Relaxed structures from a DFT study of a Si dangling bond (backed by two Si and one O) near the interface of HfO2 on Si(001)

They can include metastable forms and reference structures, such as a clean host or a free molecule. Learned potentials proposed many of the starting structures, and made any amorphous part.

A periodic cell (H7Hf78O180Si208, charge +1), relaxed in HSE06:
473
Lattice="10.8885 10.8885 0 -10.8885 10.8885 0 -0.3885 -0.5417 31.6355" pbc="T T T"
O 1.339 9.353 0.184
O 1.339 20.241 0.185
O 1.189 4.136 0.307
O 1.189 15.024 0.308
Si -3.246 8.391 0.397
Si 7.641 8.391 0.397
Si 0.169 10.48 0.408
Si -5.514 10.719 0.446
Si 5.373 10.72 0.447
Si 0.169 21.369 0.409
Si 2.407 3.07 0.556
Si 2.408 13.958 0.556
Si -0.017 5.184 0.664
Si 2.397 8.222 0.707
Si -5.051 15.854 0.737
Si 5.838 15.855 0.737
Si -0.017 16.072 0.664
Si 2.397 19.11 0.708
Si -3.44 14.069 0.766
Si 7.449 14.069 0.766
Si 1.24 1.311 1.686
Si -1.554 9.48 1.7
Si 9.333 9.48 1.7
Si 1.239 12.199 1.686
Si -1.58 4.029 1.94
Si 3.978 4.099 1.935
Si -4.188 6.795 1.899
Si 6.7 6.795 1.899
Si -6.953 9.505 1.888
Si 3.935 9.505 1.888
Si -4.348 12.225 1.866
Si 6.541 12.226 1.866
Si -1.58 14.917 1.94
Si 3.979 14.987 1.936
Si 1.143 6.745 1.976
Si 1.143 17.633 1.977
Si -2.866 10.867 3.122
Si 8.022 10.867 3.122
Si -0.154 2.601 3.153
Si -5.601 8.122 3.234
Si 5.287 8.122 3.234
Si -0.257 8.152 3.208
Si -8.334 10.904 3.184
Si 2.554 10.904 3.184
Si -0.155 13.489 3.152
Si -0.258 19.04 3.207
Si 2.592 5.439 3.277
Si -2.836 5.473 3.301
Si -5.668 13.546 3.295
Si 5.221 13.547 3.296
Si 2.593 16.328 3.277
Si -2.837 16.361 3.301
Si 1.198 4.013 4.53
Si -4.216 9.511 4.528
Si 1.161 9.52 4.52
Si 6.671 9.511 4.527
Si -1.526 12.189 4.545
Si 9.363 12.19 4.545
Si 1.197 14.901 4.53
Si 1.161 20.41 4.519
Si 3.917 6.803 4.625
Si -7.012 12.203 4.634
Si 3.876 12.203 4.634
Si -4.257 14.952 4.575
Si 6.634 14.952 4.576
Si 3.917 17.692 4.625
Si -1.503 6.803 4.659
Si -1.504 17.692 4.658
Si -0.125 5.394 5.926
Si -2.9 8.166 5.947
Si 2.521 8.166 5.919
Si 7.988 8.167 5.947
Si -5.593 10.841 5.917
Si -0.184 10.846 5.926
Si 5.295 10.84 5.917
Si 10.705 10.848 5.926
Si -2.88 13.574 5.904
Si 8.011 13.575 5.906
Si -0.126 16.283 5.925
Si 2.521 19.055 5.918
Si 2.526 2.694 5.956
Si 5.273 5.413 5.952
Si 2.526 13.582 5.955
Si 5.273 16.301 5.952
Si 1.165 1.328 7.286
Si -1.512 4.047 7.264
Si 3.904 4.053 7.308
Si -4.253 6.79 7.285
Si 1.207 6.768 7.3
Si 6.634 6.792 7.285
Si -6.974 9.496 7.268
Si -1.533 9.499 7.31
Si 3.914 9.495 7.268
Si 9.353 9.503 7.309
Si -4.244 12.215 7.279
Si 1.165 12.214 7.285
Si 6.644 12.216 7.277
Si -1.517 14.935 7.259
Si 3.904 14.94 7.306
Si 1.206 17.658 7.297
Si -0.171 2.696 8.648
Si -2.873 5.421 8.605
Si -5.634 8.128 8.637
Si 5.256 8.13 8.64
Si -8.337 10.86 8.611
Si 2.553 10.859 8.612
Si -5.611 13.569 8.647
Si -0.176 13.585 8.64
Si 5.279 13.569 8.644
Si -2.871 16.313 8.602
Si -0.175 19.014 8.649
Si 2.56 5.416 8.682
Si -0.176 8.122 8.654
Si -2.899 10.858 8.666
Si 7.99 10.863 8.665
Si 2.559 16.305 8.676
Si -1.53 1.349 10.003
Si 1.188 4.041 10.03
Si -4.231 4.074 9.958
Si -1.53 6.746 10.008
Si -6.956 6.771 10.027
Si 3.932 6.773 10.03
Si -9.678 9.498 9.973
Si -4.285 9.484 10.005
Si 1.214 9.493 9.974
Si 6.599 9.493 10.005
Si -6.999 12.205 9.992
Si -1.526 12.232 10
Si 3.891 12.205 9.99
Si 1.181 14.93 10.017
Si -4.23 14.968 9.955
Si -1.534 17.644 10.005
Si -0.137 -0.014 11.319
Si -2.877 2.745 11.332
Si -8.333 8.145 11.348
Si -2.948 8.074 11.341
Si 7.95 8.096 11.338
Si -0.132 10.872 11.322
Si -2.87 13.638 11.322
Si 2.553 2.663 11.389
Si -5.587 5.384 11.359
Si -0.169 5.401 11.395
Si 5.312 5.394 11.363
Si 2.56 8.147 11.357
Si -5.668 10.839 11.361
Si 5.226 10.851 11.368
Si 2.549 13.561 11.37
Si -0.163 16.303 11.382
Si -1.52 9.463 12.561
Si 9.352 9.493 12.573
Si -4.3 12.303 12.59
Si 6.579 12.312 12.611
Si 3.95 4.032 12.71
Si 1.244 6.756 12.707
Si 3.935 14.91 12.703
Si 1.238 17.656 12.71
Si 1.184 1.318 12.771
Si -1.531 4.052 12.777
Si -4.265 6.712 12.781
Si 6.622 6.744 12.775
Si -7.013 9.475 12.768
Si 3.879 9.483 12.773
Si 1.205 12.201 12.76
Si -1.523 14.948 12.758
Si -2.925 10.887 13.766
Si 7.982 10.928 13.796
Si -0.198 8.126 13.947
Si -0.2 19.038 13.939
Si -0.139 2.715 14.148
Si 2.641 5.397 14.081
Si -5.685 8.055 14.107
Si 5.221 8.089 14.125
Si -5.607 13.541 14.12
Si -0.099 13.636 14.116
Si 5.268 13.579 14.113
Si 2.641 16.292 14.069
Si -2.9 5.359 14.19
Si -8.366 10.842 14.16
Si 2.543 10.857 14.178
Si -2.865 16.292 14.157
Si -4.227 9.555 15.123
Si 6.672 9.596 15.143
Si -1.562 12.155 15.209
Si -1.654 1.314 15.287
Si -1.432 6.755 15.394
Si -9.779 9.415 15.417
Si 1.119 9.41 15.404
Si -1.422 17.673 15.4
Si 1.29 4.085 15.489
Si -6.962 12.181 15.53
Si 3.961 12.192 15.538
Si 1.308 14.984 15.497
Si -4.305 4.02 15.585
Si -6.974 6.704 15.611
Si 3.906 6.729 15.602
Si -4.322 15.031 15.567
Si -3.375 13.069 16.314
Si -2.79 8.328 16.424
Si 8.097 8.35 16.434
Si 1.97 7.607 16.637
Si -0.562 10.558 16.568
Si 10.316 10.596 16.555
Si 1.98 18.496 16.63
Si 0.321 5.854 16.703
Si -5.399 10.825 16.69
Si 5.542 10.877 16.737
Si 0.323 16.748 16.7
Si 7.673 13.179 16.761
Si 2.881 2.956 16.861
Si 2.903 13.843 16.865
Si 5.077 5.232 17.113
Si 5.13 16.081 17.093
O -1.731 9.479 17.184
O 9.167 9.487 17.192
O -4.27 12.015 17.153
O -3.928 7.658 17.321
O 6.971 7.656 17.332
O 6.628 11.999 17.297
O 4.006 4.012 17.514
O 4.016 14.897 17.538
O -0.303 0.413 18.015
H -2.52 2.831 17.953
H 2.187 8.036 18.035
O -5.895 9.91 17.951
O 4.988 9.909 17.953
O -0.32 11.301 18.006
H 2.188 18.92 18.031
O 2.319 2.296 18.234
O -0.034 5.406 18.208
O 2.315 13.187 18.233
O -0.048 16.295 18.2
O -5.176 5.752 18.515
O 5.687 5.766 18.52
Hf -4.921 7.987 19.042
Hf 5.968 8.017 19.043
Hf -1.677 10.232 19.311
Hf 9.224 10.234 19.308
O -3.175 8.97 19.403
O 7.718 8.981 19.409
Hf 0.995 1.399 19.458
O -9.216 10.3 19.541
O 1.664 10.305 19.533
Hf 0.991 12.293 19.454
O -6.984 7.9 19.572
O 3.9 7.906 19.578
Hf -7.214 10.007 19.72
Hf 3.671 10.015 19.709
O -0.315 2.838 19.784
O -0.332 13.727 19.756
O -2.31 6.142 19.857
O -2.825 11.794 19.853
O 8.081 11.784 19.892
O -6.546 11.955 19.937
O 4.328 11.962 19.944
O -2.314 17.034 19.858
Hf -0.775 4.854 19.966
O -4.915 13.913 20.042
Hf -0.778 15.749 19.964
O 5.973 13.903 20.057
Hf 3.946 14.068 20.239
O -0.785 8.752 20.305
Hf -6.936 14.062 20.256
O -0.783 19.642 20.312
O 2.491 4.566 20.494
Hf -4.055 4.949 20.467
O 2.486 15.461 20.491
Hf -4.059 15.846 20.473
O -5.397 9.724 20.615
O 5.488 9.734 20.612
O -2.385 14.663 20.64
O -2.379 3.774 20.662
O -4.37 7.113 20.736
O 6.515 7.123 20.734
O -0.401 0.382 20.772
O -0.417 11.272 20.764
Hf -4.643 11.77 20.791
Hf 6.244 11.785 20.787
O 4.817 5.063 21.076
Hf 3.338 6.628 21.148
O -8.789 12.874 21.056
O 2.083 12.88 21.051
O 4.816 15.95 21.065
Hf 3.334 17.511 21.143
Hf -2.509 7.848 21.172
Hf -2.512 18.743 21.175
Hf -1.679 2.006 21.387
Hf -1.683 12.9 21.372
O 0.344 5.286 21.54
Hf -10.037 9.585 21.479
Hf 0.849 9.584 21.474
O 0.342 16.173 21.54
O 1.518 7.655 21.58
O -7.942 10.078 21.633
O 2.937 10.083 21.626
O 1.518 18.542 21.578
O -3.266 9.907 21.88
O 7.617 9.897 21.891
O -3.574 12.819 22.189
O 7.314 12.818 22.2
Hf 1.654 3.823 22.29
O -6.467 7.678 22.324
O 4.42 7.684 22.329
O -6.835 13.77 22.264
O 4.033 13.78 22.256
Hf 1.657 14.712 22.289
O -1.749 6.364 22.424
O -1.748 17.255 22.422
O -3.987 4.942 22.508
O -0.229 13.716 22.543
O -3.981 15.831 22.509
O -0.222 2.829 22.556
O -5.651 11.352 22.649
O 5.232 11.36 22.646
O -0.7 8.748 22.849
Hf -5.191 9.118 22.765
Hf 5.7 9.123 22.766
Hf -7.7 11.756 22.757
Hf 3.183 11.757 22.75
O 3.036 5.449 22.939
O 3.034 16.342 22.935
O -0.697 19.639 22.855
Hf 0.159 6.777 23.004
Hf 0.159 17.666 23.003
O -3.469 7.975 23.235
O 7.419 7.972 23.244
Hf -5.871 15.433 23.244
Hf 5.012 15.435 23.237
O -9.799 10.663 23.256
O 1.08 10.662 23.252
O -1.656 11.66 23.395
O 9.245 11.656 23.393
O 2.036 2.272 23.675
Hf -2.27 9.765 23.716
Hf 8.62 9.765 23.72
O 2.028 13.158 23.671
Hf -3.045 6.017 24.029
Hf -3.042 16.909 24.031
Hf 0.212 1.491 24.092
O 0.867 5.056 24.062
Hf -4.11 12.385 24.107
Hf 0.204 12.379 24.088
Hf 6.767 12.386 24.111
O 0.866 15.945 24.061
O 1.634 7.741 24.349
O 1.634 18.632 24.348
O -4.205 10.364 24.425
O 6.68 10.365 24.425
O -4.913 14.14 24.417
O 5.955 14.138 24.418
O -5.145 6.004 24.521
O 5.747 6.004 24.522
O -7.58 10.642 24.5
O 3.306 10.641 24.494
O -0.952 6.66 24.843
O -5.908 8.599 24.761
O 4.981 8.598 24.762
O -0.952 17.549 24.843
Hf 2.615 6.007 24.956
Hf 2.614 16.899 24.954
O 3.677 4.264 25.094
O 3.669 15.155 25.089
O -2.337 4.428 25.227
O -2.334 15.317 25.228
Hf -9.225 9.589 25.274
Hf 1.661 9.589 25.271
O 0.255 2.868 25.547
O 0.251 13.757 25.542
O -5.754 12.227 25.605
O 5.129 12.224 25.609
O -2.019 9.621 25.703
O 8.866 9.62 25.707
Hf -0.367 4.811 25.777
O -3.228 7.059 25.842
O -10.152 11.302 25.791
O 0.733 11.303 25.786
O -2.895 12.41 25.768
O 7.988 12.411 25.767
Hf -0.366 15.7 25.777
O -3.226 17.944 25.848
Hf -6.098 10.278 25.905
Hf 4.786 10.276 25.905
Hf -5.202 7.263 26.111
Hf 5.688 7.263 26.112
Hf -6.492 13.898 26.405
Hf 4.396 13.902 26.397
O -7.222 6.843 26.491
O 3.666 6.842 26.492
O 1.419 5.672 26.552
Hf -1.466 7.781 26.573
O 1.419 16.563 26.551
Hf -1.465 18.669 26.576
O 0.353 8.727 26.731
O 0.354 19.615 26.733
O -7.826 9.501 26.788
O 3.058 9.501 26.787
Hf -3.072 3.292 26.87
O -4.933 4.183 26.911
Hf -3.072 14.182 26.867
O -4.933 15.072 26.912
O -4.656 9.196 27.054
O 6.23 9.195 27.056
O 2.529 2.702 27.348
Hf -2.857 10.759 27.317
Hf 8.031 10.757 27.321
O 2.529 13.591 27.343
Hf 0.5 1.834 27.365
O -1.093 3.397 27.365
Hf 0.5 12.723 27.361
O -1.092 14.285 27.364
O -0.981 6.001 27.516
O -0.98 16.889 27.517
O -1.048 0.503 27.867
O -1.048 11.392 27.866
O -6.373 11.204 27.951
O 4.514 11.2 27.953
O -3.764 12.588 28.032
O 7.125 12.587 28.034
O -4.763 6.733 28.124
Hf 2.352 6.666 28.126
O 6.125 6.733 28.125
Hf 2.35 17.554 28.126
O -1.971 8.912 28.213
O 8.92 8.912 28.215
O -9.438 11.113 28.553
O 1.448 11.113 28.551
O -3.049 4.326 28.748
O 3.693 5.284 28.683
Hf -0.056 9.731 28.696
O -3.048 15.215 28.747
O 3.693 16.173 28.681
Hf -0.054 20.62 28.697
Hf -7.753 9.934 28.808
Hf 3.132 9.934 28.807
O -6.138 13.834 28.776
O 4.75 13.834 28.775
Hf -5.022 4.885 28.896
Hf -5.02 15.773 28.896
Hf -0.775 4.634 29.029
O -9.231 8.465 28.993
O 1.654 8.465 28.992
Hf -0.776 15.521 29.029
O 0.552 2.984 29.09
O 0.553 13.871 29.088
Hf 2.525 3.62 29.166
O 1.223 5.368 29.189
Hf -4.518 8.482 29.186
Hf 6.365 8.482 29.188
O -3.936 10.442 29.186
O 6.951 10.44 29.188
Hf 2.526 14.507 29.164
O 1.223 16.255 29.188
O -6.497 8.455 29.256
O 4.386 8.451 29.256
Hf -5.23 12.05 29.283
Hf 5.656 12.049 29.282
O -3.4 7.373 30.507
O 7.486 7.372 30.507
O -0.657 10.241 30.527
O 10.233 10.242 30.527
O -6.427 10.873 30.668
O 4.46 10.873 30.668
O -5.51 4.844 30.813
O -8.111 13.329 30.76
O 2.777 13.329 30.759
O -5.51 15.731 30.813
O -1.099 5.109 30.924
H -3.616 13.187 30.924
H 7.274 13.188 30.924
O -1.098 15.997 30.924
H 2.659 7.005 31.187
H 2.658 17.893 31.188
O -4.789 9.03 31.608
O 6.097 9.029 31.608

A periodic cell (H7Hf78O180Si208, net moment 1 μB), relaxed in HSE06:
473
Lattice="10.8885 10.8885 0 -10.8885 10.8885 0 -0.3885 -0.5417 31.6355" pbc="T T T"
O 1.342 9.355 0.183
O 1.342 20.243 0.184
O 1.188 4.137 0.309
O 1.188 15.026 0.308
Si -3.245 8.394 0.4
Si 7.643 8.394 0.399
Si 0.171 10.481 0.407
Si 0.171 21.369 0.406
Si -5.509 10.725 0.45
Si 5.378 10.724 0.451
Si 2.407 3.071 0.559
Si 2.407 13.96 0.558
Si -0.017 5.186 0.664
Si 2.401 8.225 0.71
Si -5.049 15.857 0.737
Si 5.839 15.857 0.737
Si -0.017 16.075 0.663
Si 2.401 19.113 0.711
Si -3.438 14.071 0.77
Si 7.45 14.071 0.77
Si 1.239 1.312 1.688
Si -1.552 9.483 1.703
Si 9.336 9.483 1.702
Si 1.239 12.201 1.688
Si -1.579 4.032 1.944
Si 3.979 4.101 1.936
Si -4.188 6.798 1.901
Si 6.7 6.798 1.901
Si -6.951 9.509 1.89
Si 3.937 9.509 1.891
Si -4.345 12.229 1.873
Si 6.543 12.229 1.872
Si -1.579 14.92 1.943
Si 3.979 14.99 1.936
Si 1.144 6.747 1.977
Si 1.144 17.635 1.977
Si -2.864 10.869 3.127
Si 8.025 10.869 3.127
Si -0.155 2.603 3.157
Si -5.6 8.126 3.237
Si 5.288 8.125 3.238
Si -0.256 8.154 3.211
Si -8.333 10.907 3.188
Si 2.554 10.907 3.188
Si -0.155 13.492 3.156
Si -0.256 19.042 3.21
Si 2.593 5.442 3.279
Si -2.836 5.476 3.305
Si -5.668 13.55 3.299
Si 5.22 13.55 3.3
Si 2.593 16.33 3.279
Si -2.836 16.365 3.305
Si 1.198 4.015 4.534
Si -4.216 9.514 4.533
Si 1.161 9.523 4.524
Si 6.673 9.514 4.533
Si 1.198 14.904 4.535
Si 1.161 20.412 4.524
Si 3.917 6.806 4.629
Si -7.012 12.207 4.638
Si -1.525 12.192 4.551
Si 3.876 12.207 4.638
Si 9.364 12.192 4.551
Si -4.256 14.955 4.58
Si 6.632 14.955 4.58
Si 3.917 17.695 4.628
Si -1.503 6.807 4.663
Si -1.503 17.695 4.662
Si -0.126 5.397 5.93
Si 2.521 8.169 5.924
Si -5.592 10.844 5.922
Si -0.183 10.849 5.931
Si 5.295 10.844 5.922
Si 10.705 10.849 5.931
Si -2.88 13.577 5.91
Si 8.008 13.577 5.91
Si -0.126 16.285 5.931
Si 2.521 19.057 5.924
Si 2.526 2.697 5.962
Si 5.273 5.416 5.958
Si -2.9 8.17 5.953
Si 7.989 8.169 5.953
Si 2.526 13.585 5.962
Si 5.272 16.305 5.958
Si 1.166 1.33 7.292
Si -1.517 4.05 7.266
Si 3.904 4.055 7.314
Si -4.254 6.795 7.292
Si 1.207 6.772 7.305
Si 6.635 6.794 7.292
Si -6.975 9.499 7.273
Si -1.534 9.504 7.318
Si 3.914 9.499 7.273
Si 9.354 9.504 7.317
Si -4.245 12.218 7.286
Si 1.165 12.218 7.292
Si 6.643 12.218 7.286
Si -1.517 14.938 7.267
Si 3.904 14.944 7.314
Si 1.206 17.66 7.305
Si -0.177 2.699 8.647
Si -2.873 5.425 8.61
Si -5.633 8.134 8.645
Si 5.255 8.133 8.645
Si -8.335 10.863 8.619
Si 2.552 10.862 8.618
Si -0.178 13.588 8.649
Si -2.873 16.314 8.612
Si 2.559 5.419 8.686
Si -0.175 8.126 8.66
Si -2.898 10.863 8.675
Si 7.99 10.862 8.674
Si -5.61 13.573 8.656
Si 5.277 13.572 8.655
Si 2.558 16.307 8.687
Si -0.176 19.015 8.66
Si -1.528 1.351 10.01
Si 1.18 4.043 10.027
Si -4.23 4.08 9.967
Si -6.955 6.776 10.034
Si -1.533 6.753 10.014
Si 3.934 6.775 10.036
Si -9.676 9.499 9.981
Si -4.287 9.492 10.015
Si 1.212 9.499 9.982
Si 6.601 9.49 10.014
Si -6.999 12.209 10.001
Si -1.528 12.239 10.012
Si 3.887 12.208 10
Si 1.179 14.932 10.028
Si -4.23 14.969 9.969
Si -1.534 17.642 10.016
Si -0.134 -0.012 11.329
Si -2.874 2.749 11.339
Si -2.944 8.085 11.348
Si -0.134 10.876 11.331
Si -2.873 13.639 11.341
Si 2.543 2.672 11.384
Si -5.585 5.392 11.37
Si -0.168 5.407 11.397
Si 5.305 5.392 11.373
Si 2.56 8.149 11.36
Si 7.945 8.086 11.35
Si -8.328 8.15 11.36
Si -5.661 10.853 11.376
Si 5.225 10.85 11.373
Si 2.54 13.559 11.385
Si -0.168 16.296 11.399
Si -1.535 9.485 12.575
Si 9.352 9.489 12.574
Si -4.306 12.316 12.62
Si 6.579 12.313 12.613
Si 3.937 4.023 12.712
Si 1.241 6.763 12.712
Si 3.934 14.913 12.708
Si 1.241 17.655 12.713
Si 1.191 1.32 12.778
Si -1.526 4.057 12.782
Si -4.264 6.726 12.79
Si 6.625 6.726 12.795
Si -7.008 9.485 12.778
Si 3.88 9.484 12.778
Si 1.19 12.207 12.782
Si -1.526 14.946 12.785
Si -2.903 10.926 13.798
Si 7.983 10.928 13.794
Si -0.2 8.141 13.942
Si -0.2 19.035 13.943
Si 2.643 5.402 14.079
Si -5.671 8.079 14.124
Si 5.218 8.081 14.127
Si -5.614 13.58 14.127
Si 5.267 13.58 14.117
Si 2.643 16.292 14.079
Si -0.13 2.721 14.154
Si -2.894 5.369 14.191
Si -8.35 10.857 14.179
Si 2.539 10.854 14.181
Si -0.13 13.611 14.158
Si -2.89 16.259 14.196
Si -4.216 9.589 15.135
Si 6.672 9.593 15.138
Si -1.65 1.316 15.282
Si -1.645 12.204 15.29
Si -1.425 6.767 15.393
Si -9.773 9.418 15.411
Si 1.116 9.412 15.409
Si -1.423 17.66 15.394
Si 1.303 4.089 15.498
Si -6.932 12.191 15.543
Si 3.959 12.191 15.542
Si 1.303 14.979 15.499
Si -4.3 4.024 15.581
Si -6.967 6.714 15.61
Si 3.92 6.714 15.611
Si -4.293 14.922 15.595
Si -2.782 8.345 16.42
Si 8.107 8.348 16.421
Si -0.565 10.59 16.547
Si 10.32 10.597 16.547
Si 1.982 7.608 16.63
Si 1.984 18.501 16.628
Si 0.328 5.861 16.699
Si -5.352 10.864 16.73
Si 5.546 10.875 16.734
Si 0.331 16.754 16.697
Si -3.211 13.174 16.763
Si 7.675 13.179 16.755
Si 2.906 2.962 16.873
Si 2.906 13.849 16.871
Si 5.135 5.203 17.091
Si 5.137 16.087 17.088
O -1.719 9.485 17.186
O 9.171 9.489 17.188
O -3.909 7.658 17.322
O 6.979 7.66 17.323
O -4.266 11.994 17.286
O 6.631 11.999 17.294
O 4.025 4.016 17.541
O 4.025 14.903 17.54
H -2.515 2.83 17.947
O -0.301 0.415 18.009
H 2.188 8.043 18.029
O -5.897 9.897 17.952
O 4.996 9.906 17.954
O -0.294 11.293 18.01
H 2.185 18.924 18.031
O -0.035 5.412 18.205
O -0.029 16.31 18.205
O 2.342 2.317 18.261
O 2.34 13.201 18.257
O -5.166 5.754 18.512
O 5.719 5.76 18.515
Hf -4.916 7.997 19.026
Hf 5.973 8.002 19.027
Hf -1.666 10.23 19.297
Hf 9.224 10.23 19.299
Hf 0.995 1.397 19.448
O -3.172 8.975 19.405
O 7.718 8.978 19.407
Hf 0.994 12.286 19.446
O -9.215 10.3 19.535
O 1.675 10.3 19.538
O -6.982 7.897 19.572
O 3.907 7.9 19.572
Hf -7.211 10.004 19.705
Hf 3.679 10.007 19.706
O -0.316 2.836 19.779
O -0.317 13.725 19.771
O -2.309 6.143 19.856
O -2.81 11.785 19.872
O 8.081 11.78 19.886
O -6.56 11.954 19.94
O 4.329 11.957 19.944
O -2.309 17.035 19.855
Hf -0.774 4.854 19.957
O -4.922 13.901 20.045
O 5.97 13.902 20.049
Hf -0.776 15.744 19.95
Hf -6.95 14.062 20.217
Hf 3.941 14.062 20.221
O -0.783 8.752 20.304
O -0.782 19.64 20.305
Hf -4.061 15.844 20.447
O 2.483 4.568 20.488
Hf -4.059 4.953 20.453
O 2.484 15.457 20.488
O -2.382 3.773 20.648
O -5.399 9.731 20.615
O 5.489 9.733 20.618
O -2.386 14.661 20.634
O -4.371 7.119 20.729
O 6.517 7.121 20.729
O -0.401 0.38 20.767
O -0.405 11.27 20.764
Hf -4.645 11.786 20.776
Hf 6.245 11.785 20.782
O 4.814 5.062 21.054
Hf 3.338 6.623 21.135
O -8.801 12.871 21.054
O 2.087 12.872 21.052
O 4.815 15.95 21.056
Hf 3.337 17.511 21.135
Hf -2.511 7.848 21.165
Hf -2.511 18.737 21.167
Hf -1.677 2.008 21.374
Hf -1.679 12.9 21.365
O 0.34 5.28 21.538
Hf -10.036 9.583 21.471
Hf 0.853 9.583 21.47
O 0.337 16.167 21.534
O 1.517 7.651 21.575
O -7.946 10.077 21.627
O 2.943 10.078 21.628
O 1.516 18.538 21.575
O -3.269 9.895 21.887
O 7.616 9.896 21.891
O -3.571 12.82 22.185
O 7.318 12.82 22.193
O -6.853 13.779 22.243
O 4.036 13.779 22.245
Hf 1.659 3.817 22.282
O -6.467 7.676 22.322
O 4.421 7.676 22.322
Hf 1.655 14.706 22.279
O -1.75 6.363 22.422
O -1.751 17.251 22.422
O -3.989 4.944 22.499
O -0.227 13.712 22.548
O -3.988 15.834 22.494
O -0.223 2.824 22.553
O -5.649 11.364 22.642
O 5.238 11.364 22.646
Hf -7.697 11.76 22.738
Hf 3.19 11.76 22.739
O -0.7 8.745 22.849
Hf -5.19 9.118 22.753
Hf 5.698 9.118 22.756
O -0.7 19.633 22.849
O 3.036 5.448 22.931
O 3.035 16.336 22.931
Hf 0.159 6.773 22.997
Hf 0.158 17.661 22.995
O -3.473 7.967 23.239
O 7.415 7.967 23.241
Hf -5.873 15.429 23.222
Hf 5.013 15.429 23.225
O -9.806 10.651 23.257
O 1.08 10.653 23.256
O -1.656 11.654 23.397
O 9.239 11.652 23.395
O 2.036 2.264 23.671
Hf -2.27 9.759 23.712
Hf 8.619 9.76 23.713
O 2.032 13.153 23.669
Hf -3.049 6.014 24.022
Hf -3.049 16.902 24.021
Hf 0.211 1.485 24.085
O 0.867 5.053 24.059
Hf -4.111 12.383 24.096
Hf 0.207 12.374 24.083
Hf 6.772 12.382 24.101
O 0.866 15.941 24.057
O 1.635 7.737 24.346
O 1.634 18.626 24.344
O -4.213 10.362 24.423
O 6.676 10.361 24.426
O -4.921 14.135 24.4
O 5.96 14.134 24.408
O -5.148 5.996 24.518
O 5.741 5.996 24.517
O -7.577 10.639 24.488
O 3.309 10.64 24.49
O -0.952 6.655 24.841
O -5.909 8.592 24.757
O 4.979 8.591 24.758
O -0.952 17.544 24.84
Hf 2.615 6.002 24.947
Hf 2.614 16.892 24.946
O 3.67 4.257 25.086
O 3.668 15.148 25.085
O -2.338 4.423 25.224
O -2.337 15.312 25.223
Hf -9.223 9.588 25.259
Hf 1.663 9.588 25.26
O 0.252 2.863 25.542
O 0.251 13.752 25.54
O -5.754 12.226 25.603
O 5.132 12.223 25.606
O -2.026 9.615 25.703
O 8.863 9.615 25.704
Hf -0.368 4.807 25.77
O -3.229 7.05 25.843
O -10.149 11.299 25.789
O 0.736 11.299 25.787
O -2.9 12.406 25.766
O 7.987 12.407 25.766
Hf -0.369 15.696 25.77
O -3.229 17.937 25.843
Hf -6.095 10.275 25.892
Hf 4.791 10.273 25.895
Hf -5.204 7.258 26.105
Hf 5.685 7.257 26.105
Hf -6.497 13.895 26.396
Hf 4.393 13.897 26.393
O 1.418 5.665 26.546
O -7.225 6.835 26.488
O 3.665 6.834 26.489
O 1.417 16.554 26.545
Hf -1.467 7.776 26.568
Hf -1.466 18.665 26.568
O 0.351 8.725 26.726
O 0.352 19.613 26.725
O -7.824 9.497 26.779
O 3.062 9.496 26.78
Hf -3.075 3.288 26.864
O -4.937 4.177 26.909
Hf -3.075 14.177 26.863
O -4.937 15.065 26.908
O -4.656 9.192 27.051
O 6.231 9.19 27.052
O 2.527 2.697 27.345
Hf -2.86 10.755 27.314
Hf 8.029 10.754 27.315
O 2.527 13.586 27.343
Hf 0.498 1.83 27.359
O -1.095 3.392 27.362
Hf 0.498 12.718 27.357
O -1.095 14.28 27.361
O -0.981 5.996 27.513
O -0.981 16.884 27.513
O -1.048 0.497 27.863
O -6.373 11.201 27.947
O 4.515 11.198 27.949
O -1.049 11.386 27.862
O -3.762 12.586 28.033
O 7.127 12.585 28.034
O -4.768 6.73 28.123
Hf 2.345 6.658 28.118
O 6.12 6.729 28.123
Hf 2.344 17.545 28.117
O -1.972 8.905 28.211
O 8.919 8.906 28.212
O -9.439 11.107 28.549
O 1.448 11.107 28.549
O -3.051 4.325 28.744
O 3.689 5.28 28.682
Hf -0.057 9.726 28.69
O -3.051 15.213 28.743
O 3.689 16.168 28.681
Hf -0.055 20.614 28.69
Hf -7.754 9.928 28.792
Hf 3.133 9.927 28.794
O -6.141 13.831 28.777
O 4.748 13.83 28.777
Hf -5.025 4.88 28.893
Hf -5.025 15.768 28.893
Hf -0.78 4.629 29.026
O -9.231 8.457 28.983
O 1.655 8.457 28.985
Hf -0.779 15.516 29.025
O 0.549 2.978 29.087
O 0.549 13.866 29.086
Hf 2.522 3.614 29.164
O 1.219 5.361 29.186
Hf -4.515 8.48 29.182
Hf 6.37 8.479 29.182
O -3.935 10.438 29.183
O 6.953 10.437 29.183
Hf 2.523 14.502 29.163
O 1.219 16.248 29.185
O -6.492 8.462 29.263
O 4.393 8.459 29.263
Hf -5.233 12.046 29.28
Hf 5.655 12.045 29.28
O -3.399 7.375 30.51
O 7.487 7.375 30.509
O -0.655 10.237 30.524
O 10.235 10.236 30.523
O -6.417 10.883 30.674
O 4.47 10.882 30.674
O -5.507 4.843 30.812
O -8.114 13.329 30.762
O 2.774 13.328 30.761
O -5.507 15.733 30.812
O -1.099 5.106 30.922
H -3.614 13.188 30.928
H 7.275 13.187 30.929
O -1.098 15.994 30.921
H 2.664 7.007 31.191
H 2.658 17.898 31.188
O -4.785 9.035 31.614
O 6.102 9.034 31.614
